Relaxed structures from a DFT study of interstitial Zn in Ge (Fd-3m)

They can include metastable forms and reference structures, such as a clean host or a free molecule. Learned potentials proposed many of the starting structures, and made any amorphous part.

A periodic cell (Ge216Zn), relaxed in HSE06:
217
Lattice="-16.9712 0.0001 0 -0.0001 16.9732 0 0 0 -16.9735" pbc="T T T"
Ge -16.269 0.703 -16.259
Ge -10.606 0.705 -16.262
Ge -4.947 0.707 -16.261
Ge -13.438 3.537 -16.262
Ge -7.776 3.537 -16.265
Ge -2.123 3.535 -16.264
Ge -16.262 6.366 -16.264
Ge -10.606 6.367 -16.265
Ge -4.946 6.368 -16.272
Ge -13.436 9.197 -16.261
Ge -7.776 9.198 -16.272
Ge -2.121 9.194 -16.267
Ge -16.265 12.021 -16.265
Ge -10.608 12.021 -16.264
Ge -4.95 12.024 -16.267
Ge -13.439 14.847 -16.259
Ge -7.778 14.853 -16.264
Ge -2.123 14.85 -16.265
Ge -12.02 2.123 -14.85
Ge -6.361 2.123 -14.852
Ge -0.711 2.122 -14.85
Ge -9.19 4.954 -14.852
Ge -3.522 4.957 -14.865
Ge -12.02 7.783 -14.852
Ge -6.358 7.786 -14.863
Ge -0.703 7.782 -14.853
Ge -14.85 10.608 -14.851
Ge -9.187 10.622 -14.865
Ge -3.534 10.61 -14.854
Ge -12.021 13.434 -14.85
Ge -6.361 13.442 -14.853
Ge -0.708 13.437 -14.852
Ge -3.536 16.266 -14.851
Ge -14.849 4.952 -14.848
Ge -14.852 16.264 -14.847
Ge -9.191 16.266 -14.848
Ge -4.922 3.538 -13.465
Ge -7.769 6.375 -13.45
Ge -10.605 9.222 -13.466
Ge -13.435 0.708 -13.437
Ge -7.778 0.712 -13.435
Ge -2.126 0.707 -13.44
Ge -16.267 3.536 -13.438
Ge -10.605 3.539 -13.437
Ge -13.431 6.365 -13.435
Ge -2.115 6.368 -13.442
Ge -16.261 9.193 -13.437
Ge -4.947 9.197 -13.44
Ge -13.436 12.018 -13.44
Ge -7.776 12.029 -13.442
Ge -2.121 12.024 -13.438
Ge -16.266 14.85 -13.436
Ge -10.607 14.849 -13.438
Ge -4.95 14.855 -13.437
Ge -6.315 4.962 -12.072
Ge -9.181 7.828 -12.072
Ge -14.849 2.124 -12.026
Ge -9.182 2.137 -12.02
Ge -3.536 2.123 -12.026
Ge -12.006 4.961 -12.02
Ge -0.707 4.951 -12.024
Ge -14.847 7.778 -12.022
Ge -3.525 7.786 -12.029
Ge -12.02 10.608 -12.026
Ge -6.358 10.619 -12.029
Ge -0.703 10.61 -12.026
Ge -14.85 13.428 -12.032
Ge -9.192 13.437 -12.024
Ge -3.534 13.442 -12.026
Ge -12.019 16.266 -12.026
Ge -6.365 16.268 -12.022
Ge -0.716 16.266 -12.032
Ge -7.717 3.566 -10.67
Ge -10.577 6.427 -10.67
Ge -16.278 0.707 -10.622
Ge -10.595 0.701 -10.614
Ge -4.953 0.712 -10.609
Ge -13.441 3.548 -10.614
Ge -2.123 3.537 -10.611
Ge -16.265 6.365 -10.609
Ge -4.937 6.375 -10.618
Ge -13.431 9.191 -10.609
Ge -7.769 9.207 -10.618
Ge -2.115 9.198 -10.611
Ge -16.262 12.021 -10.609
Ge -10.606 12.021 -10.611
Ge -4.946 12.029 -10.611
Ge -13.436 14.837 -10.622
Ge -7.778 14.851 -10.608
Ge -2.123 14.853 -10.609
Ge -9.034 5.11 -9.353
Ge -12.057 2.086 -9.227
Ge -6.367 2.137 -9.205
Ge -0.713 2.119 -9.196
Ge -14.86 4.946 -9.19
Ge -3.535 4.954 -9.197
Ge -12.006 7.776 -9.205
Ge -6.315 7.828 -9.206
Ge -0.707 7.78 -9.195
Ge -14.849 10.604 -9.196
Ge -9.19 10.609 -9.197
Ge -3.522 10.622 -9.2
Ge -12.024 13.431 -9.196
Ge -6.363 13.437 -9.195
Ge -0.724 13.42 -9.199
Ge -14.924 16.192 -9.234
Ge -9.197 16.256 -9.19
Ge -3.54 16.266 -9.196
Zn -10.358 3.786 -8.029
Ge -13.522 0.621 -7.829
Ge -7.773 0.701 -7.792
Ge -2.126 0.705 -7.78
Ge -16.276 3.532 -7.775
Ge -4.95 3.538 -7.782
Ge -13.441 6.37 -7.792
Ge -7.717 6.426 -7.81
Ge -2.123 6.367 -7.78
Ge -16.267 9.195 -7.779
Ge -10.605 9.194 -7.782
Ge -4.922 9.222 -7.782
Ge -13.438 12.018 -7.78
Ge -7.776 12.021 -7.78
Ge -2.123 12.021 -7.778
Ge -16.299 14.816 -7.774
Ge -10.611 14.839 -7.775
Ge -4.949 14.849 -7.779
Ge -11.711 2.432 -6.675
Ge -14.872 2.112 -6.355
Ge -3.537 2.123 -6.366
Ge -6.367 4.961 -6.38
Ge -0.713 4.953 -6.362
Ge -14.85 7.782 -6.367
Ge -9.182 7.776 -6.38
Ge -3.536 7.783 -6.367
Ge -12.02 10.607 -6.366
Ge -6.361 10.608 -6.367
Ge -0.711 10.607 -6.365
Ge -14.858 13.426 -6.364
Ge -9.19 13.431 -6.362
Ge -3.537 13.433 -6.365
Ge -12.032 16.244 -6.355
Ge -6.361 16.266 -6.367
Ge -0.719 16.258 -6.364
Ge -9.16 2.086 -6.329
Ge -12.057 4.984 -6.329
Ge -4.95 0.708 -4.951
Ge -16.278 6.379 -4.95
Ge -4.953 6.365 -4.955
Ge -13.435 9.194 -4.951
Ge -7.778 9.191 -4.955
Ge -2.126 9.197 -4.95
Ge -4.947 12.018 -4.95
Ge -7.765 14.837 -4.95
Ge -10.557 0.621 -4.865
Ge -16.282 0.697 -4.94
Ge -7.773 3.548 -4.945
Ge -2.126 3.536 -4.949
Ge -13.522 3.586 -4.865
Ge -10.595 6.37 -4.945
Ge -16.269 12.016 -4.947
Ge -10.607 12.018 -4.949
Ge -13.446 14.833 -4.94
Ge -2.128 14.847 -4.947
Ge -12.031 2.112 -3.514
Ge -6.361 2.124 -3.536
Ge -0.719 2.12 -3.528
Ge -9.197 4.946 -3.526
Ge -14.924 4.991 -3.462
Ge -3.54 4.952 -3.537
Ge -12.019 7.782 -3.536
Ge -6.365 7.778 -3.539
Ge -0.716 7.788 -3.536
Ge -14.852 10.604 -3.534
Ge -9.191 10.604 -3.537
Ge -3.536 10.608 -3.537
Ge -12.023 13.426 -3.528
Ge -6.355 13.428 -3.536
Ge -0.71 13.434 -3.534
Ge -9.153 16.192 -3.462
Ge -14.855 16.261 -3.531
Ge -3.54 16.264 -3.534
Ge -13.446 0.697 -2.104
Ge -7.765 0.707 -2.107
Ge -2.128 0.703 -2.117
Ge -16.299 3.53 -2.087
Ge -10.611 3.532 -2.11
Ge -4.949 3.536 -2.119
Ge -13.436 6.379 -2.107
Ge -7.778 6.365 -2.121
Ge -2.123 6.366 -2.124
Ge -16.266 9.193 -2.12
Ge -10.607 9.195 -2.119
Ge -4.95 9.193 -2.125
Ge -13.439 12.016 -2.117
Ge -7.778 12.021 -2.124
Ge -2.123 12.021 -2.121
Ge -16.268 14.848 -2.118
Ge -10.613 14.816 -2.087
Ge -4.951 14.85 -2.12
Ge -14.857 2.12 -0.696
Ge -9.19 2.119 -0.702
Ge -3.537 2.122 -0.704
Ge -12.024 4.953 -0.702
Ge -6.363 4.951 -0.707
Ge -0.724 4.955 -0.691
Ge -14.85 7.788 -0.699
Ge -9.192 7.78 -0.707
Ge -3.534 7.782 -0.712
Ge -12.021 10.607 -0.704
Ge -6.361 10.61 -0.712
Ge -0.708 10.609 -0.707
Ge -14.852 13.435 -0.705
Ge -9.188 13.421 -0.691
Ge -3.535 13.437 -0.707
Ge -12.023 16.258 -0.696
Ge -6.355 16.266 -0.699
Ge -0.71 16.264 -0.705

A periodic cell (Ge216Zn, charge +1, net moment 1 μB), relaxed in HSE06:
217
Lattice="-16.9712 0.0001 0 -0.0001 16.9732 0 0 0 -16.9735" pbc="T T T"
Ge -16.25 0.693 -16.282
Ge -10.604 0.705 -16.27
Ge -4.974 0.714 -16.29
Ge -13.411 3.53 -16.29
Ge -7.782 3.538 -16.27
Ge -2.136 3.551 -16.282
Ge -16.271 6.389 -16.29
Ge -10.604 6.367 -16.268
Ge -4.956 6.371 -16.272
Ge -13.433 9.197 -16.268
Ge -7.78 9.195 -16.268
Ge -2.124 9.197 -16.27
Ge -16.262 12.02 -16.27
Ge -10.606 12.022 -16.267
Ge -4.952 12.019 -16.268
Ge -13.43 14.845 -16.272
Ge -7.782 14.849 -16.268
Ge -2.115 14.827 -16.29
Ge -12.012 2.123 -14.856
Ge -6.374 2.12 -14.855
Ge -0.707 2.122 -14.893
Ge -14.78 5.02 -14.921
Ge -9.192 4.953 -14.854
Ge -3.543 4.958 -14.859
Ge -12.009 7.792 -14.857
Ge -6.367 7.782 -14.853
Ge -0.706 7.789 -14.856
Ge -14.848 10.609 -14.854
Ge -9.193 10.608 -14.854
Ge -3.538 10.607 -14.854
Ge -12.019 13.435 -14.852
Ge -6.377 13.424 -14.857
Ge -0.709 13.428 -14.856
Ge -3.606 16.196 -14.921
Ge -14.843 16.259 -14.859
Ge -9.194 16.264 -14.854
Ge -2.189 0.64 -13.505
Ge -13.42 0.693 -13.451
Ge -16.197 3.604 -13.504
Ge -4.966 3.55 -13.451
Ge -2.136 6.381 -13.451
Ge -16.25 14.836 -13.451
Ge -7.783 0.706 -13.438
Ge -10.603 3.537 -13.438
Ge -13.412 6.389 -13.431
Ge -7.782 6.369 -13.439
Ge -16.263 9.198 -13.438
Ge -10.602 9.199 -13.437
Ge -4.955 9.197 -13.439
Ge -13.431 12.02 -13.439
Ge -7.785 12.017 -13.437
Ge -2.123 12.018 -13.438
Ge -10.604 14.847 -13.439
Ge -4.974 14.827 -13.431
Ge -14.808 2.122 -12.023
Ge -9.193 2.121 -12.023
Ge -3.578 2.122 -12.023
Zn -0.707 2.121 -12.022
Ge -12.012 4.954 -12.025
Ge -6.374 4.954 -12.021
Ge -0.707 4.992 -12.023
Ge -14.846 7.789 -12.024
Ge -9.193 7.782 -12.023
Ge -3.54 7.789 -12.021
Ge -12.018 10.608 -12.023
Ge -6.367 10.608 -12.023
Ge -0.707 10.608 -12.023
Ge -14.846 13.428 -12.021
Ge -9.193 13.434 -12.023
Ge -3.54 13.427 -12.024
Ge -0.707 16.224 -12.023
Ge -12.012 16.262 -12.021
Ge -6.374 16.262 -12.024
Ge -10.603 0.706 -10.607
Ge -4.966 0.693 -10.594
Ge -7.783 3.537 -10.607
Ge -13.42 3.55 -10.594
Ge -16.25 6.381 -10.594
Ge -10.604 6.369 -10.606
Ge -4.974 6.389 -10.615
Ge -13.431 9.197 -10.606
Ge -7.784 9.199 -10.608
Ge -2.123 9.198 -10.607
Ge -16.263 12.018 -10.607
Ge -10.601 12.017 -10.608
Ge -4.955 12.019 -10.606
Ge -13.412 14.827 -10.615
Ge -7.782 14.847 -10.606
Ge -2.136 14.836 -10.594
Ge -16.196 0.639 -10.54
Ge -2.189 3.603 -10.541
Ge -12.012 2.12 -9.19
Ge -6.374 2.123 -9.19
Ge -0.707 2.121 -9.152
Ge -14.843 4.958 -9.187
Ge -9.194 4.953 -9.191
Ge -12.019 7.782 -9.193
Ge -6.377 7.792 -9.188
Ge -0.709 7.789 -9.19
Ge -14.848 10.607 -9.191
Ge -9.193 10.608 -9.191
Ge -3.538 10.609 -9.191
Ge -12.009 13.424 -9.188
Ge -6.367 13.435 -9.193
Ge -0.706 13.427 -9.19
Ge -9.192 16.264 -9.191
Ge -3.543 16.259 -9.187
Ge -3.605 5.02 -9.124
Ge -14.78 16.196 -9.124
Ge -13.412 0.714 -7.755
Ge -7.782 0.705 -7.775
Ge -2.136 0.693 -7.763
Ge -10.604 3.538 -7.775
Ge -4.974 3.529 -7.755
Ge -16.25 3.55 -7.763
Ge -13.43 6.371 -7.773
Ge -7.782 6.367 -7.777
Ge -2.115 6.389 -7.755
Ge -16.262 9.197 -7.775
Ge -10.606 9.195 -7.778
Ge -4.952 9.197 -7.777
Ge -13.434 12.019 -7.777
Ge -7.78 12.021 -7.778
Ge -2.124 12.019 -7.775
Ge -16.271 14.827 -7.755
Ge -10.604 14.849 -7.777
Ge -4.956 14.845 -7.773
Ge -14.846 2.12 -6.355
Ge -9.193 2.122 -6.362
Ge -3.54 2.123 -6.355
Ge -12.019 4.952 -6.362
Ge -6.377 4.956 -6.352
Ge -0.709 4.954 -6.355
Ge -14.849 7.782 -6.362
Ge -9.194 7.781 -6.363
Ge -3.541 7.792 -6.352
Ge -12.02 10.607 -6.363
Ge -6.366 10.609 -6.363
Ge -0.707 10.608 -6.362
Ge -14.845 13.424 -6.352
Ge -9.192 13.435 -6.363
Ge -3.537 13.435 -6.362
Ge -12.009 16.26 -6.352
Ge -6.367 16.265 -6.362
Ge -0.706 16.262 -6.355
Ge -16.263 0.706 -4.946
Ge -10.601 0.707 -4.945
Ge -4.955 0.705 -4.947
Ge -13.431 3.538 -4.947
Ge -7.784 3.536 -4.945
Ge -2.123 3.537 -4.946
Ge -16.262 6.369 -4.947
Ge -10.606 6.366 -4.949
Ge -4.952 6.367 -4.947
Ge -13.434 9.195 -4.949
Ge -7.779 9.194 -4.95
Ge -2.122 9.199 -4.945
Ge -16.264 12.017 -4.945
Ge -10.607 12.022 -4.95
Ge -4.952 12.021 -4.949
Ge -13.434 14.849 -4.947
Ge -7.78 14.85 -4.949
Ge -2.124 14.847 -4.947
Ge -12.018 2.122 -3.536
Ge -6.367 2.121 -3.536
Ge -0.707 2.121 -3.536
Ge -14.848 4.953 -3.537
Ge -9.193 4.953 -3.536
Ge -3.538 4.953 -3.535
Ge -12.02 7.781 -3.537
Ge -6.366 7.781 -3.535
Ge -0.707 7.782 -3.536
Ge -14.848 10.608 -3.536
Ge -9.193 10.608 -3.536
Ge -3.538 10.608 -3.536
Ge -12.02 13.435 -3.535
Ge -6.366 13.435 -3.537
Ge -0.707 13.434 -3.536
Ge -14.848 16.264 -3.535
Ge -9.193 16.264 -3.536
Ge -3.538 16.264 -3.537
Ge -13.431 0.705 -2.125
Ge -7.784 0.707 -2.127
Ge -2.123 0.706 -2.126
Ge -16.263 3.537 -2.126
Ge -10.601 3.536 -2.127
Ge -4.955 3.538 -2.124
Ge -13.433 6.367 -2.125
Ge -7.78 6.366 -2.123
Ge -2.124 6.369 -2.125
Ge -16.264 9.2 -2.127
Ge -10.607 9.194 -2.122
Ge -4.952 9.195 -2.123
Ge -13.434 12.022 -2.122
Ge -7.779 12.022 -2.122
Ge -2.122 12.017 -2.127
Ge -16.262 14.847 -2.125
Ge -10.606 14.85 -2.122
Ge -4.953 14.849 -2.125
Ge -14.846 2.123 -0.717
Ge -9.193 2.122 -0.71
Ge -3.54 2.12 -0.716
Ge -12.008 4.956 -0.72
Ge -6.367 4.951 -0.709
Ge -0.705 4.955 -0.717
Ge -14.844 7.792 -0.72
Ge -9.192 7.781 -0.709
Ge -3.537 7.782 -0.709
Ge -12.02 10.609 -0.709
Ge -6.366 10.607 -0.709
Ge -0.707 10.608 -0.71
Ge -14.849 13.435 -0.709
Ge -9.194 13.435 -0.709
Ge -3.541 13.424 -0.72
Ge -12.019 16.265 -0.709
Ge -6.377 16.26 -0.72
Ge -0.709 16.262 -0.716

A periodic cell (Ge216Zn, charge +2), relaxed in HSE06:
217
Lattice="-16.9712 0.0001 0 -0.0001 16.9732 0 0 0 -16.9735" pbc="T T T"
Ge -16.243 0.686 -16.282
Ge -10.604 0.703 -16.271
Ge -4.972 0.722 -16.288
Ge -13.414 3.521 -16.288
Ge -7.783 3.54 -16.27
Ge -2.142 3.556 -16.282
Ge -16.28 6.387 -16.288
Ge -10.604 6.367 -16.269
Ge -4.962 6.376 -16.278
Ge -13.433 9.197 -16.269
Ge -7.781 9.196 -16.268
Ge -2.126 9.197 -16.27
Ge -16.26 12.019 -16.271
Ge -10.605 12.02 -16.268
Ge -4.953 12.019 -16.269
Ge -13.424 14.84 -16.278
Ge -7.782 14.849 -16.269
Ge -2.107 14.829 -16.288
Ge -12.009 2.122 -14.853
Ge -6.377 2.121 -14.853
Ge -0.707 2.121 -14.902
Ge -14.778 5.022 -14.923
Ge -9.193 4.953 -14.855
Ge -3.549 4.963 -14.864
Ge -12.011 7.79 -14.859
Ge -6.369 7.783 -14.853
Ge -0.707 7.792 -14.853
Ge -14.847 10.608 -14.855
Ge -9.193 10.608 -14.854
Ge -3.539 10.608 -14.855
Ge -12.017 13.433 -14.853
Ge -6.375 13.427 -14.859
Ge -0.708 13.424 -14.853
Ge -3.607 16.195 -14.922
Ge -14.837 16.253 -14.864
Ge -9.193 16.263 -14.855
Ge -2.187 0.642 -13.502
Ge -13.42 0.686 -13.458
Ge -16.198 3.602 -13.504
Ge -4.966 3.557 -13.458
Ge -2.143 6.38 -13.458
Ge -16.244 14.835 -13.458
Ge -7.785 0.706 -13.438
Ge -10.601 3.537 -13.438
Ge -13.413 6.387 -13.422
Ge -7.783 6.369 -13.441
Ge -16.263 9.2 -13.438
Ge -10.603 9.198 -13.436
Ge -4.955 9.197 -13.441
Ge -13.431 12.019 -13.441
Ge -7.783 12.019 -13.437
Ge -2.123 12.016 -13.438
Ge -10.604 14.847 -13.441
Ge -4.972 14.829 -13.422
Ge -14.8 2.122 -12.023
Ge -9.193 2.121 -12.023
Ge -3.587 2.121 -12.022
Zn -0.706 2.124 -12.024
Ge -12.009 4.952 -12.023
Ge -6.377 4.951 -12.022
Ge -0.707 5 -12.023
Ge -14.849 7.792 -12.023
Ge -9.193 7.781 -12.023
Ge -3.537 7.792 -12.022
Ge -12.02 10.608 -12.023
Ge -6.367 10.608 -12.023
Ge -0.708 10.608 -12.023
Ge -14.849 13.424 -12.022
Ge -9.193 13.435 -12.023
Ge -3.537 13.424 -12.023
Ge -0.708 16.215 -12.022
Ge -12.009 16.264 -12.022
Ge -6.377 16.264 -12.023
Ge -10.601 0.706 -10.607
Ge -4.966 0.686 -10.587
Ge -7.786 3.537 -10.607
Ge -13.42 3.557 -10.587
Ge -16.243 6.38 -10.587
Ge -10.604 6.369 -10.604
Ge -4.973 6.387 -10.623
Ge -13.431 9.197 -10.604
Ge -7.783 9.198 -10.609
Ge -2.123 9.2 -10.607
Ge -16.263 12.016 -10.607
Ge -10.604 12.019 -10.609
Ge -4.955 12.019 -10.604
Ge -13.414 14.829 -10.623
Ge -7.783 14.847 -10.604
Ge -2.143 14.835 -10.587
Ge -16.2 0.642 -10.543
Ge -2.187 3.601 -10.543
Ge -12.009 2.121 -9.192
Ge -6.377 2.122 -9.192
Ge -14.837 4.963 -9.181
Ge -9.193 4.953 -9.191
Ge -12.017 7.783 -9.192
Ge -6.375 7.789 -9.186
Ge -0.708 7.792 -9.192
Ge -14.847 10.608 -9.191
Ge -9.193 10.608 -9.191
Ge -3.539 10.608 -9.191
Ge -12.012 13.427 -9.186
Ge -6.369 13.433 -9.192
Ge -0.707 13.424 -9.192
Ge -9.193 16.263 -9.191
Ge -3.549 16.253 -9.181
Ge -0.708 2.121 -9.143
Ge -3.607 5.021 -9.123
Ge -14.78 16.196 -9.123
Ge -13.414 0.722 -7.757
Ge -7.783 0.703 -7.775
Ge -2.143 0.686 -7.763
Ge -10.603 3.54 -7.775
Ge -4.972 3.521 -7.757
Ge -16.243 3.557 -7.763
Ge -13.424 6.376 -7.768
Ge -7.782 6.367 -7.777
Ge -2.107 6.387 -7.757
Ge -16.26 9.197 -7.775
Ge -10.605 9.196 -7.777
Ge -4.953 9.197 -7.777
Ge -13.433 12.019 -7.777
Ge -7.781 12.02 -7.777
Ge -2.126 12.019 -7.774
Ge -16.28 14.83 -7.758
Ge -10.604 14.849 -7.777
Ge -4.962 14.84 -7.768
Ge -14.849 2.121 -6.352
Ge -9.193 2.121 -6.363
Ge -3.537 2.122 -6.352
Ge -12.017 4.952 -6.361
Ge -6.375 4.957 -6.355
Ge -0.708 4.951 -6.352
Ge -14.849 7.783 -6.361
Ge -9.194 7.782 -6.362
Ge -3.543 7.789 -6.355
Ge -12.019 10.607 -6.362
Ge -6.367 10.609 -6.362
Ge -0.707 10.608 -6.363
Ge -14.843 13.427 -6.355
Ge -9.192 13.434 -6.362
Ge -3.537 13.433 -6.361
Ge -12.011 16.258 -6.355
Ge -6.369 16.264 -6.361
Ge -0.707 16.264 -6.352
Ge -16.263 0.706 -4.944
Ge -10.603 0.708 -4.946
Ge -4.955 0.703 -4.946
Ge -13.431 3.54 -4.947
Ge -7.783 3.535 -4.946
Ge -2.123 3.537 -4.944
Ge -16.26 6.369 -4.947
Ge -10.605 6.367 -4.948
Ge -4.953 6.367 -4.947
Ge -13.433 9.196 -4.948
Ge -7.78 9.195 -4.949
Ge -2.121 9.197 -4.946
Ge -16.265 12.019 -4.947
Ge -10.606 12.021 -4.949
Ge -4.953 12.02 -4.948
Ge -13.433 14.849 -4.947
Ge -7.781 14.849 -4.948
Ge -2.126 14.847 -4.947
Ge -12.02 2.121 -3.536
Ge -6.367 2.121 -3.536
Ge -0.707 2.121 -3.536
Ge -14.847 4.953 -3.536
Ge -9.193 4.953 -3.536
Ge -3.539 4.953 -3.536
Ge -12.019 7.782 -3.537
Ge -6.367 7.782 -3.535
Ge -0.708 7.781 -3.536
Ge -14.848 10.608 -3.536
Ge -9.193 10.608 -3.536
Ge -3.538 10.608 -3.536
Ge -12.019 13.434 -3.535
Ge -6.367 13.434 -3.537
Ge -0.707 13.435 -3.536
Ge -14.847 16.263 -3.536
Ge -9.193 16.263 -3.536
Ge -3.539 16.263 -3.536
Ge -13.431 0.703 -2.125
Ge -7.783 0.707 -2.125
Ge -2.123 0.706 -2.128
Ge -16.263 3.537 -2.128
Ge -10.603 3.535 -2.125
Ge -4.955 3.54 -2.125
Ge -13.433 6.367 -2.125
Ge -7.781 6.367 -2.123
Ge -2.126 6.369 -2.125
Ge -16.265 9.198 -2.126
Ge -10.606 9.194 -2.122
Ge -4.953 9.196 -2.124
Ge -13.433 12.02 -2.123
Ge -7.78 12.021 -2.122
Ge -2.121 12.018 -2.125
Ge -16.26 14.847 -2.125
Ge -10.605 14.849 -2.124
Ge -4.953 14.849 -2.125
Ge -14.849 2.122 -0.719
Ge -9.193 2.121 -0.709
Ge -3.537 2.121 -0.72
Ge -12.011 4.958 -0.717
Ge -6.369 4.952 -0.711
Ge -0.707 4.951 -0.719
Ge -14.843 7.79 -0.717
Ge -9.192 7.782 -0.709
Ge -3.537 7.783 -0.711
Ge -12.019 10.609 -0.709
Ge -6.367 10.607 -0.709
Ge -0.708 10.608 -0.709
Ge -14.849 13.433 -0.711
Ge -9.194 13.434 -0.709
Ge -3.543 13.427 -0.717
Ge -12.017 16.264 -0.711
Ge -6.375 16.258 -0.717
Ge -0.708 16.264 -0.72
